Relaxed structures from a DFT study of these cases:
- solid W(C6H6)2; molecular crystal, 4 formula units per primitive cell, hypothetical packing copied from the Cr analogue
- gaseous W(C6H6)2; 4 formula units per primitive cell, hypothetical packing copied from the Cr analogue

They can include metastable forms, forms that only their symmetry keeps from distorting, and reference structures, such as a clean host or a free molecule. Many lattices were held, and may come from another functional.

A free molecule (12 C, 12 H and 1 W atoms), relaxed in rev-vdW-DF2:
25
pbc="F F F"
H -1.683 0.587 -2.502
H -1.155 2.62 -1.113
H -2.234 -1.597 -1.377
H -1.177 2.468 1.4
H -2.256 -1.748 1.136
H -1.728 0.284 2.524
H 2.256 1.748 -1.136
H 2.234 1.597 1.377
H 1.728 -0.284 -2.524
H 1.683 -0.587 2.502
H 1.177 -2.468 -1.4
H 1.155 -2.62 1.113
C -1.711 0.526 -1.411
C -1.411 1.677 -0.625
C -2.022 -0.71 -0.775
C -1.424 1.591 0.797
C -2.035 -0.796 0.648
C -1.736 0.355 1.434
C 2.035 0.796 -0.648
C 2.022 0.71 0.775
C 1.736 -0.355 -1.434
C 1.711 -0.526 1.411
C 1.424 -1.591 -0.797
C 1.411 -1.677 0.625
W 0 0 0

A free molecule (12 C, 12 H and 1 W atoms, net moment 2 μB), relaxed in rev-vdW-DF2:
25
pbc="F F F"
H -1.656 0.525 -2.513
H -1.144 2.587 -1.179
H -2.192 -1.66 -1.312
H -1.11 2.504 1.333
H -2.23 -1.724 1.201
H -1.673 0.326 2.535
H 2.247 1.786 -1.073
H 2.187 1.584 1.427
H 1.694 -0.19 -2.525
H 1.608 -0.654 2.503
H 1.141 -2.435 -1.449
H 1.127 -2.648 1.05
C -1.711 0.5 -1.425
C -1.422 1.665 -0.664
C -2.017 -0.751 -0.739
C -1.4 1.624 0.761
C -2.038 -0.78 0.687
C -1.723 0.378 1.448
C 2.048 0.816 -0.613
C 2.016 0.708 0.804
C 1.734 -0.301 -1.442
C 1.683 -0.573 1.42
C 1.419 -1.585 -0.826
C 1.412 -1.7 0.59
W 0 0 0

A free molecule (12 C, 12 H and 1 W atoms), relaxed in rev-vdW-DF2:
25
pbc="F F F"
H -2.055 -1.056 -2.025
H -0.074 -2.57 -1.682
H -1.735 1.44 -2.087
H 2.227 -1.589 -1.399
H 0.565 2.422 -1.804
H 2.546 0.907 -1.461
H -1.759 -1.933 1.615
H 0.713 -2.241 1.977
H -2.718 0.382 1.381
H 2.226 -0.234 2.104
H -1.205 2.39 1.509
H 1.267 2.082 1.871
C -1.054 -0.631 -1.922
C 0.067 -1.488 -1.728
C -0.873 0.782 -1.957
C 1.369 -0.932 -1.568
C 0.429 1.337 -1.797
C 1.55 0.48 -1.603
C -1.105 -1.061 1.69
C 0.294 -1.235 1.895
C -1.647 0.249 1.558
C 1.151 -0.099 1.967
C -0.791 1.386 1.63
C 0.608 1.211 1.835
W 0 0 0
